Relaxed surfaces of RhPS (R3)

Miller indices refer to the conventional cell with roughly a = 8.0 Å, c = 9.8 Å. A slab's termination, or an adsorbate's site, needn't be the most stable one. Unless it was free, the lattice is the bulk crystal's, which may come from another functional.

A (10-11) slab (8 P, 8 Rh and 8 S atoms), relaxed in r2SCAN+rVV10 with the first 12 atoms held:
24
Lattice="5.6506 0 0 0.0016 5.6506 0 0 0 24.0425" pbc="T T F"
S 3.439 0.613 9.977
P 5.05 3.458 9.969
Rh 2.86 2.876 10.564
Rh 0.032 5.62 10.578
S 0.633 2.212 11.222
P 2.194 5.011 11.21
S 3.44 2.211 12.821
S 5.039 5.018 12.821
Rh 2.777 5.605 13.4
Rh 0.046 2.791 13.484
P 0.641 0.6 14.067
P 2.196 3.456 14.065
S 5.093 5.053 7.142
S 3.431 2.247 7.151
Rh 2.817 0.052 7.882
Rh 0.034 2.863 7.903
P 0.624 0.64 8.416
P 2.234 3.493 8.412
P 5.057 3.436 15.635
S 3.413 0.597 15.682
Rh 2.817 2.877 16.118
Rh 0.047 5.632 16.136
P 2.137 4.933 16.81
S 0.597 2.178 16.895

A (21-31) slab (20 P, 20 Rh and 20 S atoms), relaxed in r2SCAN+rVV10 with the first 31 atoms held:
60
Lattice="5.6506 0 0 0.0048 12.6338 0 0 0 29.3292" pbc="T T F"
P 2.196 4.637 11.509
S 3.442 7.846 11.651
S 0.636 9.832 12.05
S 5.038 0.423 12.225
Rh 2.776 1.208 12.481
Rh 0.034 7.538 12.477
P 0.641 2.084 12.788
P 5.052 5.333 12.899
P 2.196 7.276 13.315
S 3.443 10.547 13.48
Rh 2.861 5.078 13.692
Rh 0.05 11.362 13.814
P 2.199 12.217 14.037
S 3.44 2.792 14.178
S 0.634 4.778 14.577
S 5.041 8.003 14.752
Rh 0.032 2.485 15.004
Rh 2.779 8.788 15.008
P 0.644 9.663 15.315
P 5.05 0.279 15.426
P 2.194 2.222 15.842
S 3.441 5.493 16.007
Rh 2.86 0.024 16.219
Rh 0.048 6.308 16.342
P 2.197 7.163 16.564
S 3.444 10.372 16.706
S 0.638 12.358 17.104
S 5.039 2.949 17.279
Rh 2.777 3.734 17.535
Rh 0.036 10.064 17.531
P 0.643 4.609 17.842
S 5.143 10.523 7.053
Rh 2.824 11.235 7.581
P 0.735 12.101 7.812
S 3.434 8.003 8.384
Rh 0.04 8.895 8.789
P 2.237 9.644 9.014
S 3.479 0.156 9.068
S 5.07 5.471 9.67
Rh 0.015 12.466 9.935
Rh 2.796 6.378 10.044
P 0.613 7.141 10.256
P 5.064 10.362 10.371
P 2.209 12.339 10.764
S 3.397 2.975 10.883
Rh 2.867 10.12 11.177
Rh 0.014 3.847 11.331
P 5.055 7.852 17.998
P 2.161 9.72 18.364
S 3.433 0.379 18.597
Rh 2.812 7.567 18.668
Rh 0.002 1.35 18.815
P 2.187 2.036 18.92
S 3.405 5.328 19.356
S 0.611 7.274 19.68
Rh 0.061 4.977 19.997
P 4.949 2.838 20.448
P 2.105 4.545 20.921
Rh 2.731 2.401 21.022
S 0.508 1.387 21.357
